Relaxed surfaces of GaIn4Na5Mg10Te20 (P21)

Miller indices refer to the conventional cell with roughly a = 20.5 Å, b = 7.5 Å, c = 18.4 Å, beta = 98.3°. A slab's termination, or an adsorbate's site, needn't be the most stable one. Unless it was free, the lattice is the bulk crystal's, which may come from another functional.

A (001) slab (2 Ga, 8 In, 20 Mg, 10 Na and 40 Te atoms), relaxed in r2SCAN+rVV10:
80
Lattice="7.5231 0 0 0 20.5352 0 0 0 32.3207" pbc="T T F"
Te 6.617 19.271 7.487
Te 2.871 16.481 7.699
Te 6.571 11.329 8.055
In 4.028 18.884 8.277
Mg 0.287 17.021 8.512
Te 3.089 8.207 8.673
Na 0.02 8.497 8.721
Te 7.017 3.236 8.751
Na 4.005 3.313 8.974
Mg 4.108 10.701 9.02
Te 2.766 0.415 9.495
Mg 7.381 0.675 9.482
Te 2.804 12.84 10.215
Mg 3.79 15.429 10.174
In 7.52 12.646 10.251
Te 6.58 15.343 10.251
Ga 3.68 7.306 11.031
Mg 7.44 4.61 11.063
Te 6.33 7.232 11.236
Te 2.748 4.87 11.304
Te 6.551 19.951 11.857
Mg 3.756 19.964 11.964
Te 2.996 17.231 12.2
Na 7.479 17.152 12.538
Te 6.698 11.697 12.77
Na 3.634 11.7 12.928
Te 2.724 8.82 12.971
Mg 7.451 8.987 13.083
Te 6.5 3.626 13.531
Mg 3.718 3.791 13.668
Te 2.748 1.168 13.849
In 7.468 1.066 13.93
In 3.676 16.184 14.737
Mg 7.405 13.364 14.915
Te 2.662 13.611 15.025
Te 6.443 15.993 15.077
Mg 3.668 7.999 15.443
Te 6.456 8.122 15.549
Na 7.435 5.292 15.827
Te 2.935 5.339 15.899
Te 6.697 0.036 16.422
Na 3.674 0.083 16.494
Te 2.694 17.788 16.772
Mg 7.43 17.91 16.878
Te 2.681 9.917 17.243
Te 6.423 12.298 17.295
Mg 3.643 12.545 17.406
In 7.438 9.725 17.584
In 3.706 4.308 18.39
Te 6.509 4.207 18.472
Mg 7.479 1.584 18.653
Te 2.739 1.749 18.79
Mg 3.689 16.922 19.238
Te 6.486 17.09 19.35
Na 7.395 14.209 19.393
Te 2.937 14.212 19.551
Na 3.717 8.757 19.783
Te 6.757 8.678 20.121
Mg 7.517 5.946 20.356
Te 2.79 5.959 20.464
Te 6.51 0.504 21.017
Te 2.569 18.678 21.085
Mg 3.679 0.764 21.257
Ga 7.441 18.604 21.29
Mg 0.028 10.48 22.147
Te 2.818 10.567 22.07
Te 6.565 13.069 22.106
In 3.758 13.264 22.07
Mg 3.619 4.7 22.838
Te 6.528 4.96 22.826
Na 0.243 2.062 23.347
Mg 0.347 15.209 23.301
Te 3.255 2.138 23.57
Na 3.781 17.413 23.6
Te 6.851 17.703 23.648
Mg 4.049 8.889 23.809
In 0.267 7.026 24.044
Te 2.81 14.581 24.266
Te 6.633 9.429 24.621
Te 2.855 6.638 24.834

A (001) slab (2 Ga, 8 In, 20 Mg, 10 Na and 40 Te atoms), relaxed in r2SCAN+rVV10:
80
Lattice="7.5231 0 0 0 20.5352 0 0 0 32.6464" pbc="T T F"
Te 6.993 18.036 7.315
Na 4.051 17.27 7.469
Te 2.694 14.535 7.576
Te 6.546 9.764 8.023
Te 2.828 7.235 8.284
Mg 0.403 15.728 8.322
Mg 4.005 9.584 9.003
In 0.333 7.727 9.197
Te 6.582 1.626 9.453
Te 2.734 19.447 9.604
Mg 7.352 19.39 9.599
In 3.993 1.239 10.147
Mg 3.579 14.226 10.083
Na 7.397 11.584 10.342
Te 6.406 14.434 10.342
Te 2.932 11.468 10.699
Na 3.727 6.131 10.951
Te 6.785 6.129 11.208
Mg 7.474 3.373 11.448
Te 2.764 3.287 11.49
Te 2.496 15.888 12.103
Te 6.467 18.328 12.071
Mg 3.663 18.403 12.055
Ga 7.385 15.874 12.273
Te 6.566 10.347 13.073
In 3.755 10.382 13.142
Mg 0.007 7.75 13.418
Te 2.808 7.762 13.388
Te 6.498 2.546 13.923
Mg 3.71 2.381 13.977
Te 2.982 20.206 14.158
Na 7.467 20.229 14.158
Na 3.696 14.729 14.599
Te 6.723 14.859 14.624
Mg 7.496 12.169 14.978
Te 2.749 11.939 15.213
Te 6.527 6.702 15.784
Mg 3.73 6.781 15.831
Te 2.766 4.151 15.875
In 7.498 4.11 16.014
In 3.736 19.113 16.632
Mg 7.492 16.441 16.815
Te 6.527 19.071 16.771
Te 2.766 16.52 16.862
Te 6.51 11.284 17.433
Mg 3.735 11.053 17.669
Te 2.962 8.363 18.022
Na 7.457 8.494 18.047
Na 3.705 2.994 18.488
Te 6.744 3.017 18.489
Te 2.737 0.141 18.723
Mg 7.472 0.306 18.67
Mg 3.768 15.473 19.229
Te 6.57 15.461 19.258
In 7.516 12.841 19.504
Te 2.804 12.875 19.574
Ga 3.623 7.348 20.373
Te 6.257 7.334 20.543
Mg 7.425 4.819 20.592
Te 2.705 4.894 20.575
Mg 3.712 19.849 21.199
Te 6.526 19.935 21.157
Te 3.023 17.093 21.438
Na 7.488 17.091 21.695
Te 6.694 11.754 21.947
Te 2.645 8.788 22.304
Na 3.636 11.639 22.304
In 0.231 1.449 22.5
Mg 7.341 8.997 22.563
Mg 3.591 3.832 23.048
Te 6.496 3.775 23.042
Te 2.821 1.061 23.193
In 4.095 15.495 23.449
Mg 0.243 13.638 23.643
Mg 4.165 7.494 24.324
Te 6.589 15.988 24.362
Te 2.784 13.458 24.623
Te 6.455 8.688 25.071
Na 0.289 5.953 25.178
Te 3.232 5.187 25.332

A (100) slab (2 Ga, 8 In, 20 Mg, 10 Na and 40 Te atoms), relaxed in r2SCAN+rVV10:
80
Lattice="7.5231 0 0 0 18.4044 0 0 0 32.848" pbc="T T F"
Te 2.735 2.524 7.096
Te 3.187 6.838 7.447
Te 2.965 15.818 7.388
Te 2.978 11.413 7.54
Na 0.154 6.651 7.601
Mg 0.489 2.279 8.441
Mg 0.436 11.391 8.448
In 0.521 16.009 8.41
Na 3.646 0.136 8.64
Mg 3.544 4.461 8.838
Te 6.553 13.729 8.808
In 3.728 9.075 8.913
Mg 3.714 13.68 8.99
Te 6.59 9.133 9.09
Te 6.696 18.287 9.14
Te 6.41 4.375 9.273
Te 2.518 4.151 11.497
Te 2.757 9.128 11.549
Ga 7.429 4.349 11.682
Mg 7.508 8.85 11.701
Te 2.932 13.649 11.687
Te 2.76 18.247 11.666
Na 7.37 13.658 11.791
Mg 7.49 18.357 11.852
Na 3.65 6.582 12.911
Mg 3.656 2.118 13.035
Te 6.464 2.272 12.973
Te 6.709 6.504 13.014
Mg 3.727 11.27 12.991
In 3.689 16.005 13.021
Te 6.514 11.086 13.08
Te 6.484 16.148 13.213
Te 2.762 10.956 15.582
Te 2.693 15.899 15.616
Mg 7.501 6.556 15.716
In 7.495 11.064 15.69
Te 2.939 2.036 15.761
Na 7.427 1.986 15.817
Te 2.769 6.582 15.828
Mg 7.436 15.741 15.805
Te 6.531 8.824 17.02
Na 3.665 13.42 17.031
Mg 3.675 18.069 17.043
Mg 3.739 8.85 17.132
Te 6.701 13.37 17.087
In 3.733 4.342 17.158
Te 6.454 17.911 17.232
Te 6.524 4.45 17.266
Te 2.722 17.662 19.635
Te 2.753 4.32 19.768
Te 2.947 8.902 19.834
Mg 7.418 13.288 19.813
In 7.45 17.805 19.827
Mg 7.489 4.136 19.857
Na 7.412 8.824 19.937
Te 2.702 13.134 19.875
Mg 3.728 15.453 20.996
Na 3.609 1.748 21.057
Mg 3.746 6.556 21.147
Te 6.694 1.757 21.161
Ga 3.667 11.057 21.166
Te 6.522 15.563 21.182
Te 6.519 6.278 21.299
Te 6.28 11.255 21.351
Te 2.648 11.031 23.575
Te 2.935 15.523 23.708
Te 2.829 6.273 23.758
Mg 7.475 1.726 23.858
In 7.49 6.331 23.935
Te 2.792 1.677 24.04
Mg 7.305 10.945 24.01
Na 7.408 15.27 24.208
Mg 4.197 4.015 24.4
Mg 4.251 13.127 24.407
In 4.283 17.802 24.438
Na 3.916 8.755 25.247
Te 6.74 3.993 25.309
Te 6.949 8.568 25.401
Te 6.726 17.992 25.46
Te 6.497 12.882 25.752

A (102) slab (4 Ga, 16 In, 40 Mg, 20 Na and 80 Te atoms), relaxed in r2SCAN+rVV10:
160
Lattice="7.5231 0 0 0 47.3943 0 0 0 28.3465" pbc="T T F"
Te 7.098 7.135 7.252
Te 7.09 16.542 7.269
Te 7.074 26.055 7.279
Te 7.085 35.576 7.307
Te 7.091 45.009 7.295
Na 4.091 7.185 7.413
Na 4.084 16.493 7.416
Na 4.075 26.05 7.384
Na 4.086 35.598 7.455
Na 4.092 44.996 7.45
Te 6.609 2.363 7.737
Te 6.353 11.845 7.806
Te 6.6 21.323 7.841
Te 6.595 40.292 7.793
Te 6.599 30.793 7.898
In 4.023 2.37 8.509
Ga 3.939 11.844 8.541
In 3.996 21.301 8.549
In 3.992 30.811 8.599
In 4.022 40.292 8.61
Mg 7.393 4.919 8.794
Mg 7.348 9.339 8.809
Mg 7.348 14.342 8.831
Mg 7.38 18.74 8.835
Mg 7.393 47.22 8.839
Te 2.753 0 8.939
Te 2.752 4.752 8.875
Te 2.73 9.627 8.867
Te 2.732 14.061 8.885
Te 2.738 18.91 8.894
Te 2.729 23.682 8.923
Mg 7.366 23.889 8.885
Mg 7.368 28.21 8.898
Te 2.73 28.419 8.917
Te 2.739 33.203 8.943
Mg 7.382 33.382 8.877
Mg 7.39 37.759 8.89
Mg 7.393 42.828 8.881
Te 2.752 42.66 9.046
Te 2.749 37.928 9.059
Mg 3.692 4.798 11.527
Te 6.48 4.846 11.454
Te 6.466 9.385 11.47
Mg 3.682 9.482 11.525
Mg 3.69 14.202 11.541
Te 6.476 14.282 11.497
Te 6.475 18.805 11.494
Mg 3.688 18.87 11.543
Te 6.49 33.324 11.539
Te 6.495 42.766 11.548
Te 6.495 47.297 11.508
Mg 3.666 23.757 11.574
Te 6.466 23.911 11.564
Te 6.468 28.17 11.574
Mg 3.668 28.318 11.565
Mg 3.703 33.25 11.586
Te 6.495 37.841 11.558
Mg 3.708 47.361 11.586
Mg 3.71 37.9 11.711
Mg 3.709 42.7 11.697
Te 2.698 7.137 12.624
Te 2.707 16.537 12.663
Na 7.469 21.34 12.734
Te 2.515 26.041 12.653
Na 7.48 30.754 12.711
Te 2.966 2.396 12.826
In 7.42 7.114 12.751
In 7.429 16.545 12.795
Te 2.971 21.303 12.794
Ga 7.401 26.038 12.755
Te 2.984 30.782 12.77
Te 2.731 35.544 12.79
In 7.447 45.043 12.827
Te 2.727 45.058 12.769
Na 7.468 2.393 12.853
Te 2.938 11.84 12.876
Na 7.444 11.823 12.894
In 7.452 35.575 12.853
Na 7.48 40.306 12.938
Te 2.976 40.305 13.029
Te 6.737 26.04 15.317
Na 3.718 26.039 15.409
Na 3.683 7.128 15.453
Te 6.7 7.111 15.471
Na 3.706 16.558 15.493
Te 6.727 16.555 15.52
In 3.685 21.302 15.519
In 3.69 30.771 15.494
In 3.667 2.406 15.551
In 3.658 11.837 15.596
Te 6.488 21.287 15.578
Te 6.493 30.802 15.557
Na 3.719 35.591 15.635
Te 6.745 35.563 15.576
Ga 3.639 40.308 15.591
Na 3.708 45.005 15.612
Te 6.733 45.042 15.553
Te 6.468 2.414 15.684
Te 6.459 11.814 15.723
Te 6.277 40.305 15.693
Mg 7.471 23.645 16.649
Mg 7.471 28.445 16.636
Mg 7.45 0.081 16.804
Te 2.714 4.669 16.85
Mg 7.451 4.749 16.806
Mg 7.443 9.469 16.821
Mg 7.454 14.153 16.819
Te 2.733 19.048 16.839
Mg 7.47 18.985 16.76
Te 2.733 23.579 16.798
Te 2.734 28.504 16.788
Te 2.728 33.022 16.807
Mg 7.465 33.095 16.761
Mg 7.429 38.027 16.781
Te 2.706 38.175 16.772
Te 2.705 42.434 16.782
Mg 7.428 42.588 16.773
Te 2.713 0.146 16.853
Te 2.705 9.566 16.877
Te 2.718 14.105 16.892
Te 6.514 23.685 19.3
Te 6.511 28.417 19.287
Te 6.514 18.952 19.408
Te 6.501 33.142 19.404
Te 6.491 37.927 19.429
Mg 3.606 38.135 19.448
Te 6.491 42.664 19.424
Te 6.5 0.041 19.453
Mg 3.618 0.211 19.511
Mg 3.586 4.609 19.516
Te 6.493 4.89 19.462
Te 6.492 9.324 19.48
Mg 3.586 9.612 19.538
Te 6.513 14.199 19.472
Mg 3.631 19.125 19.508
Mg 3.631 23.518 19.466
Mg 3.628 28.586 19.456
Mg 3.62 32.964 19.47
Mg 3.604 42.456 19.462
Mg 3.631 14.033 19.552
In 0.261 26.053 19.736
In 0.231 35.535 19.748
Ga 0.178 7.107 19.806
In 0.261 16.581 19.837
In 0.234 45.045 19.797
Te 2.837 35.553 20.449
Te 2.592 7.106 20.54
Te 2.838 45.023 20.506
Te 2.848 16.588 20.61
Te 2.834 26.054 20.553
Na 0.322 2.458 20.931
Na 0.33 11.766 20.933
Na 0.331 21.349 20.896
Na 0.325 30.747 20.892
Te 3.323 30.77 21.04
Na 0.313 40.296 20.962
Te 3.328 2.409 21.077
Te 3.336 11.816 21.095
Te 3.33 21.337 21.051
Te 3.312 40.291 21.067

A (20-1) slab (4 Ga, 16 In, 40 Mg, 20 Na and 80 Te atoms), relaxed in r2SCAN+rVV10 with the first 80 atoms held:
160
Lattice="7.5231 0 0 0 39.4442 0 0 0 31.7083" pbc="T T F"
Te 2.781 5.295 12.174
Mg 3.758 2.679 12.334
Te 2.797 13.069 12.293
Te 2.786 20.991 12.313
Te 2.794 28.921 12.284
Te 2.786 36.784 12.308
Mg 7.503 5.291 12.396
Mg 3.772 10.458 12.357
Mg 0.011 13.211 12.442
Mg 3.741 18.378 12.403
Mg 3.761 26.319 12.365
Mg 0.008 28.929 12.422
Mg 3.769 34.184 12.377
Mg -0.001 36.794 12.435
Te 6.548 2.678 12.486
Te 6.558 10.6 12.506
Mg 7.519 20.99 12.465
Te 6.548 26.329 12.491
Te 6.555 34.192 12.516
Te 6.542 18.373 12.626
Te 2.799 1.633 14.744
Na 3.731 6.59 14.728
Na 3.745 14.562 14.734
In 0.01 1.409 14.758
Te 6.77 6.62 14.764
In 0.02 9.316 14.769
Te 2.813 9.457 14.779
Te 6.785 14.654 14.753
Ga 7.505 17.194 14.753
Te 2.612 17.364 14.756
Te 6.752 22.4 14.768
Na 3.716 22.475 14.768
In 0.007 25.095 14.78
Te 2.793 25.342 14.8
Na 3.738 30.245 14.819
Te 6.778 30.242 14.79
In 0.023 32.934 14.789
Te 2.813 33.113 14.772
Na 3.727 38.205 14.794
Te 6.767 38.158 14.77
Te 6.545 18.36 16.889
Te 6.545 2.661 17.034
Te 6.563 10.616 17.025
Mg 7.52 5.261 17.106
Mg 0.01 13.232 17.079
Mg 3.745 18.384 17.105
Mg 7.517 20.976 17.06
Te 6.544 26.345 17.061
Te 6.56 34.196 17.062
Mg 0.013 36.801 17.112
Mg 3.758 2.631 17.172
Te 2.783 5.232 17.244
Mg 3.775 10.536 17.166
Te 2.798 13.141 17.217
Te 2.782 20.992 17.217
Mg 3.755 26.361 17.218
Mg 7.506 28.953 17.173
Mg 3.772 34.105 17.2
Te 2.801 36.721 17.254
Te 2.784 28.977 17.389
Te 3.008 1.273 19.514
Te 6.561 6.26 19.534
In 3.772 6.484 19.52
Na 7.488 9.132 19.484
Te 3.005 9.179 19.508
Te 6.575 14.224 19.507
In 3.785 14.403 19.489
Te 3.016 17.095 19.489
Na 7.5 17.092 19.459
Te 6.555 21.995 19.479
In 3.768 22.242 19.498
Te 2.991 24.937 19.511
Na 7.477 24.862 19.51
Te 6.373 29.973 19.522
Ga 3.744 30.143 19.525
Te 3.024 32.683 19.525
Na 7.506 32.775 19.544
Te 6.575 37.88 19.499
In 3.781 38.021 19.509
Na 7.492 1.303 19.55
Te 6.624 34.082 7.137
Te 6.618 2.617 7.154
Te 6.627 10.335 7.191
Te 6.63 18.251 7.175
Te 6.625 26.151 7.163
Te 2.84 21.089 7.633
Te 2.839 28.982 7.623
Te 2.835 36.905 7.631
Te 2.843 13.12 7.662
Te 2.831 5.446 7.797
Mg 4.217 3.065 8.218
Mg 0.157 4.795 8.237
Mg 4.199 10.751 8.207
Mg 0.184 12.543 8.195
Mg 4.211 18.732 8.179
Mg 0.195 20.457 8.169
Mg 4.209 26.629 8.175
Mg 0.198 28.346 8.18
Mg 4.21 34.55 8.157
Mg 0.191 36.272 8.169
Na 7.393 1.356 9.786
Na 7.391 24.958 9.825
Na 7.4 32.906 9.806
Na 7.419 9.196 9.867
Na 7.392 17.137 9.883
Te 2.961 1.329 10.025
Ga 3.709 6.486 10.024
Te 6.563 14.241 10.049
In 3.745 14.345 9.994
In 3.731 22.249 10.001
In 3.745 30.172 9.972
Te 2.969 32.884 10.031
In 3.736 38.056 10.002
Te 6.364 6.373 10.096
Te 2.982 9.042 10.075
Te 2.97 17.065 10.054
Te 6.548 22.066 10.092
Te 2.961 24.965 10.051
Te 6.561 30.018 10.054
Te 6.555 37.908 10.075
Te 2.821 28.986 21.676
Te 2.835 5.225 21.816
Te 2.839 13.149 21.783
Te 2.835 21.026 21.815
Te 2.85 36.724 21.786
Mg 3.679 2.554 21.91
Mg 3.706 10.486 21.893
Mg 0.036 13.162 21.917
Mg 3.713 18.362 21.899
Mg 0.033 21.046 21.933
Mg 3.689 26.313 21.854
Mg 0.005 28.97 21.884
Mg 3.729 34.059 21.885
Mg 0.054 36.862 21.911
Mg 0.03 5.23 21.963
Te 6.52 10.569 21.989
Te 6.526 18.452 22.015
Te 6.506 26.372 21.968
Te 6.535 34.261 22.038
Te 6.504 2.629 22.139
Ga 0.33 0.996 23.592
In 0.375 24.701 23.642
In 0.381 8.879 23.651
In 0.389 16.745 23.661
In 0.4 32.535 23.663
Na 3.886 6.799 24.235
Na 3.888 14.65 24.241
Na 3.889 22.651 24.198
Na 3.885 30.399 24.196
Na 3.836 38.346 24.188
Te 2.632 1.704 24.322
Te 6.943 22.28 24.348
Te 6.956 30.112 24.347
Te 6.932 38.196 24.266
Te 6.944 6.466 24.376
Te 2.851 9.668 24.389
Te 6.949 14.328 24.364
Te 2.862 17.525 24.389
Te 2.839 25.525 24.364
Te 2.882 33.282 24.399

A (201) slab (4 Ga, 16 In, 40 Mg, 20 Na and 80 Te atoms), relaxed in r2SCAN+rVV10:
160
Lattice="7.5231 0 0 0 44.6913 0 0 0 31.251" pbc="T T F"
Te 3.211 5.284 7.176
Na 0.173 4.974 7.427
Te 6.607 2.123 7.644
Te 2.861 33.643 7.99
Te 2.912 42.035 8.025
Te 6.539 31.069 8.145
Mg 4.097 2.986 8.3
Te 6.662 39.261 8.319
Te 6.851 23.039 8.449
Te 2.602 26.623 8.374
Te 6.581 14.808 8.691
Na 3.909 23.81 8.7
Te 3.022 17.874 8.836
Na 7.465 17.79 8.868
In 0.369 33.235 8.942
Mg 0.319 41.681 8.923
In 4.052 39.757 8.984
Te 2.868 9.523 9.083
Mg 0.298 25.441 9.138
Mg 3.998 31.403 9.112
In 3.701 6.888 9.378
Mg 4.081 15.502 9.509
Te 6.553 6.828 9.593
Te 2.651 1.249 9.918
Ga 7.52 1.372 9.909
Mg 0.277 9.264 9.893
Mg 3.814 43.459 10.322
Te 6.619 43.587 10.426
Na 3.745 34.984 10.538
Mg 7.506 37.8 10.62
Te 2.823 37.954 10.587
Te 6.8 35.123 10.715
Mg 3.523 27.131 10.838
Na 7.382 29.763 10.827
Mg 7.383 22 10.885
Te 2.803 13.521 11.012
In 0.01 13.849 11.049
Te 2.712 21.9 11.01
Te 6.328 27.005 10.957
In 3.672 19.304 11.128
Te 2.895 30.009 11.192
Mg 3.774 10.946 11.341
Te 6.486 19.323 11.31
Te 6.55 11.153 11.356
Te 2.75 5.692 11.738
Mg 7.489 5.472 11.845
Te 6.726 2.75 12.021
Na 3.666 2.875 12.318
Te 3.026 42.001 12.608
Te 6.565 39.229 12.82
Mg 3.777 39.282 12.899
Na 7.511 42.09 12.942
Te 2.633 25.762 13.092
In 7.358 25.8 13.248
Te 2.785 33.832 13.169
Mg 7.51 33.857 13.181
Mg 3.654 23.163 13.289
Te 6.446 23.181 13.279
Ga 3.683 31.335 13.314
Te 6.334 31.363 13.29
Te 6.705 15.135 13.412
Na 3.644 15.164 13.434
Mg 7.485 17.892 13.437
Te 2.736 18.008 13.47
Te 2.965 9.735 13.821
Na 7.439 9.823 13.883
Te 6.501 6.921 14.028
Mg 3.704 7.053 13.952
Mg 7.427 1.562 14.469
Te 2.677 1.354 14.707
In 3.707 43.47 14.924
Te 2.753 37.826 14.983
In 7.488 37.952 15.17
Te 6.474 43.725 15.203
Te 6.488 35.389 15.276
Te 2.697 30.222 15.439
Mg 3.692 35.184 15.421
Na 3.615 27.317 15.453
Te 6.64 27.255 15.542
Mg 7.411 29.918 15.475
Te 2.879 21.924 15.709
Mg 7.454 13.995 15.83
Te 6.459 18.957 15.812
Mg 3.649 19.261 15.776
Na 7.376 21.862 15.798
Te 2.712 5.454 16.048
Te 2.727 13.791 15.975
In 3.727 11.227 16.081
In 7.469 5.709 16.327
Te 6.515 11.353 16.268
Te 6.438 3.134 16.544
Mg 3.666 2.926 16.782
Te 2.739 42.258 17.223
Mg 7.466 42.126 17.299
Na 3.678 39.356 17.368
Te 6.726 39.444 17.43
Te 6.497 31.171 17.781
Mg 3.723 31.287 17.814
Te 2.944 34.045 17.839
Na 7.406 34.015 17.817
Ga 7.445 17.844 17.937
Te 2.572 17.816 17.961
In 3.597 23.379 18.003
Te 2.684 25.998 17.972
Mg 7.416 26.016 17.962
Mg 3.748 15.322 18.07
Te 6.547 15.347 18.082
Te 6.395 23.417 18.159
Na 3.75 7.089 18.309
Mg 0.016 9.897 18.352
Te 2.803 9.95 18.431
Te 6.788 7.178 18.643
Na 7.428 1.613 18.933
Te 2.964 1.738 19.23
Mg 3.727 43.707 19.406
Te 6.511 43.487 19.513
Te 2.724 29.856 19.941
Te 2.789 38.026 19.895
Mg 0.013 38.233 19.91
Te 6.657 19.17 20.059
In 7.433 29.875 20.123
Te 6.473 27.279 20.241
In 3.771 35.331 20.202
Te 6.564 35.658 20.239
Te 2.567 22.174 20.294
Na 3.621 19.417 20.424
Mg 7.284 22.048 20.413
Mg 3.622 27.179 20.366
Te 3.039 14.057 20.536
Mg 3.744 11.379 20.631
Te 6.584 11.225 20.664
Na 7.507 14.195 20.713
Te 2.858 5.592 20.825
Mg 0.052 5.72 20.929
Ga 3.758 3.116 21.342
Te 6.412 3.238 21.333
Mg 4.038 39.915 21.358
Mg 0.32 33.677 21.742
Te 2.791 42.351 21.658
In 7.463 42.291 21.873
Mg 0.236 17.776 22.139
Mg 4.059 23.738 22.113
Te 6.63 39.656 22.168
Mg 4.08 7.499 22.328
In 0.29 9.422 22.267
In 4.13 15.944 22.309
Te 6.784 31.305 22.415
Na 3.703 31.389 22.383
Na 0.148 25.369 22.551
Te 2.82 34.371 22.56
Te 3.089 26.14 22.802
Te 2.901 9.918 22.932
Te 6.363 22.556 22.877
Mg 0.336 1.502 22.951
Te 2.778 18.11 23.106
Te 6.674 7.144 23.226
Te 6.623 15.536 23.261
Te 2.845 2.365 23.607
Na 3.935 44.205 23.825
Te 6.972 43.895 24.075

A (10-2) slab (4 Ga, 16 In, 40 Mg, 20 Na and 80 Te atoms), relaxed in r2SCAN+rVV10 with the first 94 atoms held:
160
Lattice="7.5231 0 0 0 42.4825 0 0 0 33.2351" pbc="T T F"
Mg 0.013 4.363 11.71
Mg 3.741 11.453 11.742
Mg 7.503 25.654 11.696
Mg 3.775 32.744 11.729
Te 2.801 4.398 11.869
Te 6.542 11.598 11.91
Te 2.813 0.057 12.439
Te 2.991 21.083 12.632
Na 3.731 28.18 12.559
Te 6.77 28.226 12.566
In 0.023 42.417 12.572
In 3.781 6.874 12.674
Na 7.477 21.027 12.682
Te 6.575 6.763 12.761
Te 6.56 2.394 13.415
Mg 3.758 23.672 13.399
Te 2.794 37.759 13.397
Mg 7.517 16.5 13.463
Te 6.548 23.773 13.512
Mg 0.008 37.858 13.495
Mg 3.772 2.419 13.579
Te 2.782 16.617 13.569
Te 2.612 12.275 14.168
Ga 7.505 12.147 14.281
In 3.768 19.073 14.426
Te 3.005 33.304 14.377
Na 7.488 33.253 14.39
Na 3.738 40.44 14.395
Te 6.778 40.418 14.374
Te 6.555 18.876 14.577
Te 6.545 14.442 15.087
Te 2.797 7.435 15.214
Mg 0.011 7.641 15.23
Mg 3.745 14.605 15.231
Mg 7.52 28.786 15.215
Mg 3.761 35.88 15.199
Te 2.783 28.856 15.337
Te 6.548 35.972 15.287
Te 2.799 24.508 15.889
Na 3.745 10.178 16.028
Te 6.785 10.259 15.981
In 0.01 24.351 16.049
Na 7.506 3 16.211
In 3.772 31.309 16.19
Te 3.024 2.919 16.258
Te 6.561 31.152 16.35
Te 6.545 26.805 16.902
Mg 3.772 5.538 17.009
Te 6.558 5.743 17.025
Te 2.786 19.688 16.953
Mg -0.001 19.78 17.04
Mg 3.758 26.875 17.024
Mg 7.506 41.056 17.009
Te 2.784 41.219 17.153
Te 2.793 36.784 17.662
Na 7.5 15.22 17.845
Na 3.727 22.408 17.849
In 0.007 36.588 17.813
Te 3.016 15.242 17.865
Te 6.767 22.357 17.862
Ga 3.744 1.032 17.959
Te 6.373 0.904 18.071
Mg 0.01 10.759 18.66
Mg 3.769 17.803 18.745
Te 2.786 31.888 18.727
Te 6.544 39.043 18.67
Te 2.798 10.784 18.824
Te 6.555 17.901 18.843
Mg 7.519 31.988 18.841
Mg 3.755 39.161 18.777
Te 2.813 6.416 19.479
In 0.02 6.304 19.566
Na 3.716 34.634 19.558
Te 6.752 34.577 19.607
In 3.785 13.243 19.667
Te 3.008 27.434 19.674
Na 7.492 27.48 19.68
Te 6.575 13.122 19.8
Te 2.781 1.58 20.329
Te 6.563 8.78 20.371
Mg 7.503 1.725 20.497
Mg 3.775 8.815 20.53
Mg 0.013 22.917 20.511
Mg 3.741 30.007 20.543
Te 2.801 22.952 20.67
Te 6.542 30.152 20.711
Te 2.813 18.61 21.24
Na 3.731 4.252 21.36
Te 6.77 4.298 21.367
In 0.023 18.488 21.373
Te 2.991 39.637 21.433
In 3.781 25.428 21.475
Na 7.477 39.581 21.483
Te 6.575 25.316 21.562
Te 3.206 26.737 7.361
Na 0.163 27.09 7.436
Te 2.779 0.943 7.831
Te 6.628 29.843 8.07
Te 3.023 22.56 8.196
Mg 4.151 28.931 8.68
Te 3.062 18.164 8.777
Mg 0.412 1.588 8.923
Te 3.198 39.176 8.908
Mg 0.439 22.663 9.014
Na 0.168 39.324 9.006
Na 3.971 3.464 9.075
Te 6.966 4.096 9.063
Ga 3.741 24.912 9.105
Te 6.444 24.923 9.233
Te 3.008 13.076 9.625
In 0.594 18.094 9.752
Te 6.612 20.413 9.782
Mg 3.656 41.805 9.822
Te 2.914 34.675 9.918
Mg 3.775 20.536 9.995
Te 6.511 41.911 10.05
In 0.033 30.137 10.626
Mg 0.648 13.457 10.69
Na 3.682 15.779 10.665
Te 2.834 30.335 10.657
Mg 0.313 34.79 10.661
Na 0.126 8.839 10.789
Te 6.785 15.957 10.819
In 3.699 37.258 10.766
Te 3.178 8.873 10.876
Te 6.569 37.17 10.987
Te 2.792 25.453 11.505
Te 6.568 32.571 11.641
Mg 4.208 20.88 21.658
Te 2.751 13.792 22.205
Mg 3.79 42.25 22.164
Mg 7.474 35.075 22.253
Mg 7.4 13.953 22.407
Te 6.781 21.004 22.397
Te 6.601 42.339 22.373
Te 2.795 35.192 22.489
In 4.282 37.489 22.562
Te 2.663 30.697 23.014
Na 3.96 16.462 23.132
Ga 7.48 30.685 23.11
Te 3.002 9.419 23.168
Na 7.429 9.728 23.194
Mg 4.183 32.934 23.225
Te 6.992 16.568 23.261
Mg 4.344 11.927 23.406
Mg 0.397 26.685 23.537
Te 6.753 37.448 23.548
Mg 0.07 5.028 23.923
Te 6.76 33.047 24.043
Te 2.873 25.749 24.065
In 4.389 7.327 24.213
Te 2.893 4.982 24.267
Te 6.696 12.307 24.496
In 0.359 0.953 24.563
Na 3.953 28.466 24.701
Te 3.049 0.324 24.826
Te 6.976 28.88 24.877
Mg 4.297 2.765 24.981
Te 6.866 7.357 25.175
Te 6.84 3.105 25.913
